Relaxed structures from a DFT study of the 180° domain wall on (10-10) in wurtzite Al0.833Mg0.083Ti0.083N

They can include metastable forms and reference structures, such as a clean host or a free molecule. Learned potentials proposed many of the starting structures, and made any amorphous part.

The alloy with the wall at one place (Al90Mg9N108Ti9), relaxed in r2SCAN+rVV10:
216
Lattice="9.9631 0 -0.0071 0 9.4381 0.0001 -0.0182 1.575 24.577" pbc="T T T"
N 2.734 2.172 0.884
N 7.695 5.433 0.921
Al 9.65 5.416 0.945
N 2.706 5.513 0.882
N 7.713 8.527 0.917
Al 9.69 8.541 0.942
Al 4.609 2.267 0.971
N 7.678 2.302 0.978
Al 9.686 2.288 0.952
Al 4.589 5.457 0.958
Al 4.613 8.521 0.971
N 2.7 8.562 0.973
N 0.205 0.699 1.82
Al 2.154 0.71 1.823
Ti 7.146 0.661 1.817
N 0.108 3.841 1.83
Mg 2.164 3.852 1.838
Al 7.087 3.919 1.811
N 0.226 6.989 1.833
Al 2.141 6.965 1.837
Al 7.103 6.954 1.82
N 5.246 0.673 1.867
N 5.199 3.852 1.854
N 5.235 7 1.863
Al 9.675 0.678 3.65
N 2.748 0.811 3.594
N 7.688 3.886 3.63
Al 9.642 3.859 3.625
N 2.753 6.876 3.594
N 7.691 6.971 3.607
Al 9.61 6.998 3.643
Al 4.586 0.677 3.687
N 7.704 0.66 3.66
Al 4.586 3.885 3.668
Al 4.599 6.978 3.656
N 2.751 3.843 3.797
N 0.197 2.273 4.545
N 0.213 5.407 4.532
Al 7.111 5.462 4.545
N 0.108 8.568 4.521
Al 2.143 2.285 4.554
N 5.236 2.278 4.581
Ti 7.155 2.297 4.551
Al 2.144 5.416 4.561
N 5.236 5.423 4.573
Mg 2.152 8.547 4.567
Al 7.117 8.481 4.589
N 5.201 8.559 4.566
N 7.769 2.365 6.334
Al 9.664 5.449 6.345
N 7.716 8.447 6.319
Al 9.602 8.528 6.328
N 2.675 2.271 6.395
Al 4.563 2.276 6.389
Al 9.699 2.272 6.377
N 2.721 5.424 6.386
N 7.713 5.44 6.354
Al 4.599 5.453 6.359
Al 4.594 8.547 6.388
N 2.752 8.57 6.504
N 0.275 6.992 7.15
Mg 7.188 0.648 7.316
N 0.195 0.691 7.291
Al 2.123 0.672 7.294
N 5.12 0.723 7.269
N 0.212 3.86 7.281
Al 2.13 3.871 7.279
N 5.217 3.854 7.28
Ti 7.162 3.887 7.302
Al 2.131 7.005 7.289
N 5.202 6.98 7.277
Al 7.104 7.014 7.305
N 2.731 0.724 9.122
Ti 4.653 0.711 9.104
Al 9.618 0.698 9.14
N 2.727 3.859 9.067
Al 4.602 3.884 9.124
N 7.719 3.867 9.137
Al 9.671 3.863 9.124
N 2.717 6.976 9.103
Al 4.616 6.963 9.091
N 7.582 6.988 9.097
Mg 9.648 7.01 9.083
N 7.721 0.706 9.255
N 0.236 2.278 9.993
Al 2.132 2.321 10.016
N 5.241 2.328 10.009
Al 7.146 2.277 10.018
Al 2.125 5.42 10.022
N 5.205 5.413 10.02
Al 7.111 5.465 10.034
Al 2.141 8.535 10.038
N 5.211 8.541 10.012
Al 7.136 8.543 9.991
N 0.269 5.34 10.055
N 0.289 8.678 10.091
N 2.778 2.376 11.744
Al 4.621 2.306 11.844
Al 9.64 2.315 11.814
N 7.705 2.363 11.807
N 2.737 5.427 11.824
Al 4.601 5.422 11.833
N 7.719 5.426 11.835
Al 9.645 5.4 11.813
N 2.78 8.468 11.782
Al 4.62 8.546 11.843
N 7.701 8.491 11.807
Al 9.638 8.555 11.828
N 0.253 3.847 12.63
Al 2.149 3.854 12.69
N 5.225 3.865 12.698
Al 7.117 3.887 12.704
N 0.218 6.99 12.721
Al 2.158 6.983 12.693
N 5.219 6.983 12.701
Al 7.115 6.963 12.688
N 5.294 10.144 12.665
Ti 7.351 10.145 12.726
Mg 2.139 10.15 12.675
N 9.854 10.154 12.786
N 2.43 3.842 14.545
Mg 0.31 3.816 14.631
Al 5.169 3.834 14.583
N 7.206 3.804 14.599
Al 0.342 7.023 14.606
N 2.259 6.994 14.598
Al 5.24 7.019 14.585
N 7.199 7.044 14.591
Al 5.276 10.135 14.575
N 7.211 10.136 14.648
Al 0.309 10.151 14.647
N 2.19 10.15 14.674
N 4.732 2.233 15.459
Al 2.807 2.264 15.466
Al 7.812 2.261 15.539
Al 2.825 5.406 15.457
Ti 7.754 5.423 15.464
N 4.764 5.451 15.466
N 9.616 5.541 15.544
Al 2.779 8.595 15.478
N 4.709 8.583 15.46
Al 7.841 8.58 15.479
N 9.693 8.555 15.494
N 9.642 2.171 15.591
N 2.182 5.337 17.216
Al 0.342 2.251 17.319
N 2.23 2.267 17.307
Al 5.283 2.276 17.275
N 7.189 2.272 17.326
Al 0.336 5.411 17.319
Al 5.254 5.405 17.291
N 7.211 5.356 17.332
Al 0.344 8.592 17.302
N 2.197 8.641 17.256
Al 5.282 8.593 17.272
N 7.221 8.627 17.274
N 4.677 3.835 18.049
Al 2.812 3.85 18.13
Al 2.808 10.132 18.149
Al 7.821 3.786 18.247
N 9.708 3.838 18.202
Mg 2.831 6.984 18.214
N 4.949 7.016 18.178
Ti 7.691 7.011 18.229
N 9.647 7.003 18.234
N 4.72 10.141 18.199
N 9.69 10.131 18.242
Al 7.804 10.175 18.216
N 7.341 3.829 20.041
Al 0.297 3.857 20.017
N 2.221 3.868 19.993
Mg 5.273 3.865 19.987
Al 5.267 6.994 20.03
Al 0.306 10.109 20.029
N 2.218 10.098 19.996
Al 5.288 10.107 20.009
N 7.205 10.133 20.018
Al 0.325 7.007 20.073
N 2.163 7.016 20.139
N 7.23 7 20.089
Ti 2.764 2.259 20.918
Al 7.828 2.259 20.885
N 9.748 2.255 20.938
Al 7.838 5.389 20.914
N 9.725 5.42 20.938
Al 2.821 5.47 20.928
N 4.64 5.521 20.851
Al 2.825 8.534 20.943
N 4.729 8.575 20.932
N 4.643 2.151 20.994
Al 7.794 8.593 20.953
N 9.677 8.579 20.952
N 7.203 2.205 22.698
N 7.328 5.442 22.728
Mg 5.241 5.451 22.73
N 2.216 8.596 22.74
N 7.196 8.57 22.741
Al 5.268 2.217 22.779
Al 0.306 2.254 22.764
N 2.2 2.263 22.787
Al 0.339 5.438 22.758
N 2.235 5.394 22.77
Al 0.34 8.558 22.757
Al 5.285 8.561 22.767
Al 2.863 3.841 23.634
N 9.649 3.833 23.622
Ti 7.672 3.852 23.606
Al 2.821 7.017 23.622
Al 7.785 7.023 23.621
N 9.708 7.003 23.624
Al 7.799 10.096 23.593
N 9.704 10.132 23.63
N 4.806 3.734 23.702
N 4.721 7.101 23.697
Al 2.797 10.113 23.664
N 4.723 10.12 23.671

The alloy with the wall at one place (Al90Mg9N108Ti9), relaxed in r2SCAN+rVV10:
216
Lattice="9.9631 0 0.0071 0 9.4381 -0.0002 0.0169 1.5742 24.5805" pbc="T T T"
N 2.704 2.28 0.946
Al 4.604 2.301 0.944
N 7.714 2.306 0.93
N 7.591 8.544 0.903
N 2.674 8.555 0.946
Mg 9.8 8.55 0.949
Al 9.699 2.287 0.953
N 2.766 5.42 1.029
Al 4.629 5.417 0.956
N 7.703 5.427 0.998
Al 9.668 5.423 0.984
Al 4.606 8.539 0.954
Al 2.141 0.709 1.842
N 5.216 0.717 1.799
Ti 7.148 0.679 1.785
N 5.239 3.838 1.829
N 0.239 3.852 1.826
Al 2.161 3.871 1.831
Al 7.099 3.853 1.82
N 5.218 6.98 1.83
N 0.26 0.816 1.906
N 0.286 6.872 1.917
Al 2.155 6.955 1.854
Al 7.097 7.002 1.86
N 2.774 0.6 3.594
N 2.756 3.924 3.601
Al 4.61 3.877 3.632
N 7.708 3.893 3.62
Al 9.65 3.856 3.649
Al 4.622 6.994 3.64
N 7.728 6.979 3.648
N 7.714 0.647 3.66
Al 4.625 0.663 3.65
Al 9.665 0.709 3.666
N 2.731 6.992 3.68
Al 9.634 6.969 3.661
N 5.276 8.546 4.412
N 5.259 2.292 4.533
Al 2.15 5.41 4.507
N 0.218 8.56 4.548
Al 2.135 8.562 4.51
N 0.037 2.288 4.58
Mg 2.14 2.264 4.562
Ti 7.208 2.288 4.573
N 0.238 5.406 4.583
N 5.231 5.422 4.555
Al 7.118 5.448 4.556
Al 7.111 8.505 4.567
N 2.733 5.385 6.343
Mg 4.672 8.577 6.347
Al 4.627 2.267 6.416
N 7.72 2.304 6.425
Al 9.636 2.29 6.404
Al 4.663 5.396 6.37
N 7.716 5.406 6.359
Al 9.616 5.383 6.373
N 7.712 8.543 6.381
N 2.577 8.572 6.363
Al 9.626 8.58 6.365
N 2.752 2.27 6.495
N 5.294 0.792 7.222
Al 7.094 6.963 7.242
N 0.196 0.706 7.273
Al 2.121 0.728 7.304
Al 7.09 0.697 7.258
Al 2.15 3.816 7.292
N 0.241 3.855 7.301
N 5.219 3.856 7.286
Al 7.098 3.871 7.297
N 5.229 6.878 7.341
N 0.226 6.975 7.289
Ti 2.18 6.989 7.261
N 2.583 0.676 9.108
Mg 4.632 0.728 9.104
N 7.718 0.738 9.08
Al 9.648 0.723 9.099
Al 4.622 3.834 9.109
N 2.729 3.869 9.089
N 7.728 3.863 9.083
Al 9.622 3.85 9.119
N 7.73 6.92 9.067
N 2.745 6.992 9.127
Al 4.664 6.951 9.106
Al 9.633 6.953 9.127
Al 7.086 5.373 9.944
N 0.186 2.285 9.975
Al 2.144 2.28 9.954
Al 7.121 2.317 9.975
N 0.254 5.415 10.002
Al 2.188 5.396 10.01
N 5.188 5.405 10.006
N 5.341 8.441 10.038
N 0.114 8.549 9.992
Al 2.105 8.572 9.97
Ti 7.224 8.553 9.974
N 5.255 2.392 10.052
N 2.239 2.377 11.785
N 7.231 5.376 11.846
N 2.229 8.454 11.793
Al 0.373 2.297 11.867
Al 5.334 2.287 11.89
N 7.295 2.278 11.865
Al 0.39 5.382 11.889
N 2.3 5.416 11.896
Al 5.249 5.386 11.883
Al 0.366 8.57 11.883
Al 5.295 8.566 11.913
N 7.301 8.586 11.929
Al 2.837 7.005 12.746
Mg 2.824 10.148 12.737
Al 2.844 3.811 12.756
N 4.759 3.839 12.791
Al 7.852 3.809 12.751
N 9.719 3.855 12.765
Ti 7.805 6.94 12.751
N 4.782 6.984 12.771
N 9.711 6.971 12.771
N 4.885 10.136 12.758
N 9.758 10.138 12.778
Al 7.873 10.206 12.755
N 2.232 3.725 14.51
N 7.267 3.827 14.544
N 2.242 7.108 14.513
Al 0.386 3.83 14.569
Al 5.346 3.85 14.588
N 7.244 6.947 14.597
Al 0.404 6.976 14.597
Al 5.275 6.958 14.601
Al 0.414 10.168 14.585
Al 5.307 10.157 14.562
N 7.26 10.175 14.567
N 2.251 10.135 14.708
Al 2.84 2.27 15.483
N 4.775 2.27 15.488
Al 7.853 2.312 15.473
N 9.724 2.262 15.476
Al 7.853 5.337 15.524
Mg 2.82 5.398 15.483
N 4.867 5.407 15.475
N 9.76 5.424 15.469
Al 2.845 8.579 15.477
N 4.792 8.567 15.472
Ti 7.803 8.584 15.481
N 9.716 8.568 15.506
Al 0.39 2.322 17.265
N 2.287 2.285 17.311
Al 5.302 2.288 17.294
N 7.23 2.282 17.281
N 7.221 5.318 17.252
Al 0.394 5.411 17.314
Al 5.36 5.376 17.264
Al 0.421 8.538 17.331
N 2.317 8.568 17.315
Al 5.263 8.583 17.292
N 7.185 8.651 17.271
N 2.261 5.401 17.422
N 9.696 3.839 18.076
N 4.783 3.836 18.21
Al 2.864 3.854 18.238
Al 7.853 3.869 18.204
Mg 7.845 6.938 18.241
Al 2.803 6.962 18.224
N 4.772 6.987 18.18
N 9.872 7.003 18.22
N 4.771 10.148 18.223
N 9.749 10.145 18.197
Al 2.845 10.161 18.206
Ti 7.82 10.174 18.224
N 2.417 3.824 20.032
Al 5.326 3.816 20.025
N 7.25 3.844 20.025
Mg 0.366 3.858 20.004
Al 0.398 6.99 20.026
N 2.278 10.154 20.003
Al 5.309 10.17 20.046
N 2.342 7.001 20.065
Ti 5.268 6.995 20.067
N 7.226 10.145 20.059
Al 0.375 10.155 20.061
N 7.152 7.008 20.18
Al 2.861 2.285 20.941
Al 2.823 5.373 20.946
Al 7.854 5.406 20.934
Al 2.809 8.603 20.945
Al 7.867 8.574 20.944
N 9.741 8.562 20.892
N 9.701 2.189 20.974
N 4.782 2.262 20.96
Al 7.857 2.3 20.965
N 4.773 5.385 20.982
N 9.695 5.54 20.982
N 4.743 8.619 20.978
Al 0.376 2.256 22.724
N 2.273 2.272 22.749
N 2.221 5.32 22.695
Al 0.363 5.408 22.725
Al 0.359 8.603 22.713
N 7.251 8.639 22.732
N 2.217 8.67 22.683
Al 5.333 2.272 22.781
N 7.226 2.284 22.762
Al 5.345 5.392 22.804
N 7.255 5.35 22.751
Al 5.339 8.601 22.807
N 9.729 10.143 23.533
Al 2.814 3.84 23.62
N 4.762 3.841 23.645
Al 7.872 3.811 23.614
N 9.76 3.836 23.637
Mg 2.805 6.998 23.61
N 9.691 7.006 23.641
Al 2.805 10.144 23.625
Al 7.885 10.181 23.61
N 5.021 6.995 23.682
Ti 7.715 7 23.654
N 4.75 10.148 23.651

The alloy with the wall at one place (Al90Mg9N108Ti9), relaxed in r2SCAN+rVV10:
216
Lattice="9.9631 0 0 0 9.4381 0 0.0345 1.5738 24.5805" pbc="T T T"
N 2.71 2.279 0.946
Al 4.609 2.301 0.942
N 7.72 2.305 0.931
Al 9.704 2.286 0.948
N 7.597 8.544 0.903
N 2.679 8.555 0.947
Mg 9.806 8.55 0.943
N 2.771 5.42 1.031
Al 4.634 5.417 0.954
N 7.709 5.426 0.999
Al 9.673 5.423 0.98
Al 4.612 8.539 0.953
Al 2.148 0.709 1.843
N 5.223 0.717 1.796
Ti 7.154 0.679 1.785
N 5.246 3.839 1.825
N 0.245 3.851 1.829
Al 2.167 3.87 1.831
Al 7.106 3.853 1.821
N 5.225 6.979 1.827
N 0.268 0.816 1.908
N 0.293 6.873 1.919
Al 2.161 6.955 1.855
Al 7.104 7.001 1.859
N 2.785 0.602 3.595
Al 4.637 0.664 3.649
N 2.764 3.922 3.6
Al 4.619 3.878 3.627
N 7.718 3.892 3.622
Al 9.66 3.853 3.649
Al 4.632 6.993 3.638
N 7.739 6.977 3.647
N 7.725 0.648 3.659
Al 9.677 0.709 3.663
N 2.74 6.992 3.683
Al 9.645 6.97 3.658
N 5.291 8.544 4.403
N 5.273 2.295 4.523
Al 2.154 5.407 4.502
Al 2.145 8.565 4.51
N 0.046 2.284 4.59
Mg 2.147 2.264 4.563
Ti 7.219 2.286 4.571
N 0.245 5.406 4.586
N 5.242 5.422 4.551
Al 7.127 5.448 4.553
Al 7.125 8.505 4.56
N 0.229 8.561 4.556
N 2.745 5.369 6.334
Mg 4.676 8.574 6.334
Al 4.639 2.278 6.41
N 7.737 2.296 6.429
Al 9.644 2.28 6.414
Al 4.662 5.386 6.365
N 7.731 5.415 6.364
Al 9.627 5.39 6.377
N 7.731 8.539 6.376
N 2.605 8.584 6.361
Al 9.645 8.58 6.375
N 2.778 2.277 6.497
Al 7.103 0.688 7.234
N 5.295 0.791 7.173
Ti 2.233 6.986 7.248
Al 7.085 6.969 7.214
N 0.234 0.705 7.278
Al 2.18 0.73 7.282
Al 2.172 3.819 7.269
N 0.234 3.851 7.279
N 5.23 3.856 7.255
Al 7.126 3.87 7.269
N 5.192 6.878 7.317
N 0.252 6.975 7.272
Mg 5.17 0.717 9.138
N 7.389 0.708 9.111
N 7.246 3.847 9.147
N 2.256 3.88 9.148
N 7.265 6.948 9.121
Al 0.346 0.724 9.159
N 2.281 0.688 9.179
Al 0.356 3.843 9.165
Al 5.297 3.84 9.162
Al 5.276 6.948 9.168
Al 0.343 6.966 9.175
N 2.268 6.972 9.179
Al 2.846 2.31 10.043
Al 7.839 2.296 10.014
N 9.723 2.284 10.034
Al 7.839 5.377 9.998
Ti 7.785 8.575 9.983
N 9.728 8.552 10.033
N 4.708 2.391 10.113
Al 2.853 5.388 10.068
N 4.743 5.403 10.061
N 9.724 5.415 10.051
N 4.743 8.439 10.107
Al 2.864 8.558 10.062
Al 0.375 2.296 11.843
N 7.258 2.286 11.821
N 2.21 2.376 11.776
N 7.222 5.383 11.818
N 2.22 8.46 11.789
Al 5.326 2.285 11.853
Al 0.386 5.381 11.855
N 2.272 5.419 11.873
Al 5.275 5.389 11.866
Al 0.389 8.576 11.862
Al 5.267 8.567 11.874
N 7.245 8.59 11.877
N 9.708 3.855 12.748
Ti 7.781 6.959 12.745
N 9.693 6.98 12.75
Al 7.83 10.203 12.744
Al 2.833 3.813 12.762
N 4.76 3.843 12.787
Al 7.831 3.812 12.752
Al 2.833 7.002 12.758
N 4.786 6.977 12.783
N 4.886 10.142 12.759
N 9.735 10.136 12.756
Mg 2.815 10.155 12.763
N 2.221 3.726 14.511
N 7.256 3.826 14.54
N 2.227 7.108 14.515
Al 0.373 3.832 14.559
Al 5.332 3.851 14.583
Al 0.387 6.977 14.586
Al 5.265 6.958 14.601
N 7.237 6.95 14.591
Al 0.393 10.169 14.576
Al 5.297 10.158 14.558
N 7.252 10.176 14.562
N 2.232 10.136 14.716
Al 2.83 2.271 15.486
N 4.764 2.271 15.489
Al 7.844 2.312 15.471
N 9.714 2.264 15.464
Al 7.844 5.338 15.52
Mg 2.812 5.399 15.485
N 4.86 5.406 15.479
N 9.75 5.425 15.457
Al 2.834 8.579 15.48
N 4.781 8.569 15.474
Ti 7.794 8.587 15.48
N 9.705 8.568 15.496
N 7.215 5.319 17.249
Al 0.382 2.323 17.262
N 2.279 2.286 17.312
Al 5.295 2.289 17.294
N 7.223 2.282 17.279
Al 0.387 5.412 17.31
Al 5.354 5.376 17.265
Al 0.413 8.538 17.328
N 2.31 8.568 17.316
Al 5.255 8.584 17.292
N 7.178 8.652 17.27
N 2.254 5.402 17.423
N 9.69 3.84 18.066
N 4.778 3.836 18.211
Al 2.859 3.855 18.239
Al 7.848 3.87 18.202
Mg 7.839 6.939 18.24
Al 2.798 6.962 18.225
N 4.766 6.987 18.18
N 9.866 7.004 18.211
N 4.765 10.149 18.224
N 9.743 10.146 18.188
Al 2.839 10.162 18.206
Ti 7.815 10.175 18.224
N 2.413 3.824 20.033
Al 5.323 3.816 20.025
N 7.247 3.844 20.024
Mg 0.363 3.858 20.002
Al 0.395 6.99 20.025
N 2.275 10.155 20.003
Al 5.306 10.17 20.045
N 2.338 7.001 20.065
Ti 5.265 6.996 20.067
N 7.223 10.145 20.058
Al 0.372 10.156 20.06
N 7.149 7.008 20.18
Al 2.859 2.285 20.941
Al 2.821 5.373 20.947
Al 7.853 5.406 20.933
Al 2.807 8.603 20.945
Al 7.866 8.574 20.944
N 9.739 8.562 20.884
N 9.699 2.19 20.966
N 4.78 2.263 20.96
Al 7.855 2.301 20.964
N 4.771 5.385 20.982
N 9.694 5.54 20.975
N 4.742 8.62 20.978
Al 0.377 2.256 22.723
N 2.273 2.272 22.749
N 2.223 5.32 22.696
Al 0.365 5.408 22.725
Al 0.361 8.603 22.713
N 7.253 8.639 22.732
N 2.219 8.67 22.683
Al 5.334 2.272 22.78
N 7.227 2.284 22.763
Al 5.347 5.393 22.803
N 7.257 5.351 22.752
Al 5.34 8.6 22.806
N 9.731 10.143 23.526
Al 2.816 3.84 23.619
N 4.764 3.841 23.644
Al 7.875 3.811 23.614
N 9.762 3.836 23.631
Mg 2.806 6.998 23.611
N 9.696 7.006 23.636
Al 2.808 10.144 23.625
Al 7.888 10.181 23.61
N 5.021 6.995 23.68
Ti 7.72 7 23.655
N 4.753 10.148 23.65

The alloy with the wall at one place (Al90Mg9N108Ti9), relaxed in r2SCAN+rVV10:
216
Lattice="9.9631 0 0 0 9.4381 0 0.0345 1.5738 24.5805" pbc="T T T"
Al 4.616 2.302 0.947
N 7.726 2.307 0.934
Al 9.71 2.288 0.95
N 7.603 8.545 0.907
Mg 9.812 8.551 0.946
N 2.717 2.281 0.951
N 2.778 5.421 1.035
Al 4.641 5.418 0.96
N 7.715 5.428 1.002
Al 9.679 5.425 0.981
Al 4.618 8.54 0.957
N 2.686 8.556 0.95
Al 2.153 0.71 1.847
N 5.229 0.718 1.803
Ti 7.16 0.681 1.789
N 5.252 3.84 1.832
N 0.252 3.853 1.83
Al 2.174 3.872 1.836
Al 7.112 3.854 1.825
N 5.231 6.981 1.833
N 0.273 0.817 1.909
N 0.298 6.873 1.921
Al 2.167 6.956 1.86
Al 7.109 7.003 1.864
N 2.788 0.601 3.599
N 2.77 3.925 3.606
Al 4.623 3.879 3.636
N 7.723 3.894 3.624
Al 9.664 3.857 3.647
Al 4.636 6.995 3.644
N 7.729 0.649 3.664
Al 4.639 0.663 3.654
Al 9.68 0.71 3.662
N 2.745 6.994 3.685
N 7.742 6.98 3.652
Al 9.648 6.971 3.658
N 5.29 8.546 4.416
N 5.274 2.293 4.537
Al 2.165 5.411 4.513
Al 2.151 8.564 4.517
N 0.053 2.288 4.584
Mg 2.157 2.265 4.569
Ti 7.222 2.289 4.577
N 0.252 5.407 4.588
N 5.246 5.424 4.559
Al 7.133 5.45 4.561
Al 7.126 8.506 4.572
N 0.233 8.562 4.553
N 2.749 5.385 6.348
Al 4.644 2.268 6.417
N 7.737 2.307 6.428
Al 9.652 2.289 6.399
Al 4.677 5.396 6.373
N 7.732 5.408 6.365
Al 9.631 5.384 6.37
N 7.729 8.543 6.384
N 2.595 8.576 6.371
Mg 4.689 8.577 6.351
Al 9.641 8.582 6.36
N 2.771 2.269 6.502
N 5.319 0.793 7.221
N 0.212 0.708 7.279
Al 2.138 0.729 7.316
Al 7.116 0.699 7.266
Al 2.17 3.816 7.303
N 0.259 3.853 7.305
N 5.235 3.857 7.29
Al 7.116 3.872 7.305
N 5.245 6.877 7.348
N 0.24 6.978 7.293
Ti 2.196 6.989 7.267
Al 7.113 6.965 7.251
N 2.583 0.682 9.124
Mg 4.642 0.736 9.087
N 7.749 0.735 9.089
Al 9.697 0.722 9.103
Al 4.641 3.837 9.108
Al 9.644 3.845 9.108
N 2.735 3.873 9.099
N 7.743 3.861 9.088
Al 4.674 6.941 9.108
N 7.746 6.935 9.076
N 2.744 6.984 9.127
Al 9.659 6.966 9.118
N 0.231 2.291 10.02
Al 2.154 2.283 10.001
Al 7.125 2.316 9.999
N 0.262 5.417 10.015
Al 2.17 5.393 10.038
N 5.22 5.406 10.041
Al 7.1 5.373 9.974
N 0.191 8.545 10.023
Al 2.134 8.575 10.02
Ti 7.199 8.558 9.976
N 5.288 2.39 10.067
N 5.339 8.444 10.061
N 2.788 2.388 11.731
N 2.797 8.442 11.741
Al 4.635 2.324 11.801
N 7.735 2.28 11.801
Al 9.641 2.262 11.845
N 2.738 5.423 11.848
Al 4.625 5.375 11.842
N 7.733 5.374 11.781
Al 9.662 5.392 11.822
Al 4.639 8.55 11.824
N 7.737 8.602 11.86
Al 9.686 8.597 11.863
N 0.215 3.848 12.696
Al 2.166 3.818 12.695
Al 7.152 3.806 12.7
N 5.249 3.855 12.735
N 0.163 6.983 12.708
Al 2.158 7.002 12.691
N 5.286 6.97 12.726
Ti 7.214 6.956 12.715
Mg 2.284 10.15 12.706
N 5.209 10.14 12.689
Al 7.135 10.206 12.686
N 0.147 10.141 12.75
N 2.241 3.727 14.539
N 2.247 7.109 14.536
Al 0.372 3.83 14.597
N 7.289 3.83 14.57
Al 5.338 3.854 14.617
Al 0.381 6.98 14.605
Al 5.272 6.962 14.64
N 7.277 6.952 14.63
Al 0.417 10.169 14.595
Al 5.249 10.16 14.584
N 7.219 10.183 14.576
N 2.283 10.139 14.74
Al 2.844 2.28 15.494
N 4.766 2.279 15.495
Al 7.862 2.306 15.458
N 9.725 2.257 15.477
Al 7.871 5.335 15.526
Mg 2.819 5.403 15.474
N 4.858 5.41 15.48
N 9.76 5.426 15.471
Al 2.842 8.572 15.485
N 4.779 8.564 15.472
Ti 7.816 8.604 15.467
N 9.723 8.577 15.507
Al 0.393 2.322 17.274
N 2.289 2.288 17.322
Al 5.312 2.289 17.301
N 7.236 2.28 17.278
N 7.222 5.318 17.252
Al 0.402 5.413 17.32
Al 5.364 5.377 17.273
Al 0.426 8.539 17.338
N 2.321 8.566 17.325
Al 5.272 8.586 17.296
N 7.19 8.654 17.262
N 2.268 5.402 17.424
N 9.701 3.841 18.073
N 4.788 3.836 18.213
Al 2.867 3.856 18.242
Al 7.857 3.869 18.203
Mg 7.848 6.941 18.236
Al 2.808 6.962 18.229
N 4.778 6.989 18.18
N 9.876 7.004 18.217
N 4.776 10.149 18.224
N 9.754 10.146 18.196
Al 2.848 10.162 18.21
Ti 7.825 10.174 18.223
N 2.424 3.826 20.037
Al 5.333 3.816 20.028
N 7.256 3.844 20.026
Mg 0.372 3.859 20.008
Al 0.404 6.991 20.03
N 2.285 10.155 20.008
Al 5.316 10.171 20.048
N 2.348 7.001 20.07
Ti 5.275 6.997 20.07
N 7.232 10.145 20.06
Al 0.382 10.156 20.065
N 7.159 7.01 20.181
Al 2.868 2.286 20.945
Al 7.861 5.407 20.935
Al 2.816 8.603 20.949
Al 7.874 8.575 20.946
N 9.748 8.563 20.889
N 9.708 2.19 20.97
N 4.789 2.263 20.963
Al 7.864 2.301 20.966
Al 2.83 5.375 20.951
N 4.781 5.386 20.985
N 9.702 5.541 20.979
N 4.751 8.62 20.981
Al 0.385 2.257 22.727
N 2.231 5.321 22.7
Al 0.372 5.409 22.729
Al 0.369 8.604 22.716
N 7.261 8.64 22.734
N 2.227 8.671 22.687
N 2.282 2.274 22.753
Al 5.342 2.273 22.784
N 7.235 2.285 22.765
Al 5.355 5.394 22.808
N 7.265 5.352 22.754
Al 5.348 8.601 22.81
N 9.738 10.143 23.53
Al 2.824 3.841 23.624
N 4.772 3.842 23.648
Al 7.882 3.812 23.617
N 9.769 3.837 23.634
Mg 2.815 6.999 23.615
N 9.702 7.007 23.638
Al 2.815 10.145 23.629
Al 7.895 10.182 23.613
N 5.031 6.996 23.685
Ti 7.726 7.001 23.658
N 4.76 10.149 23.654
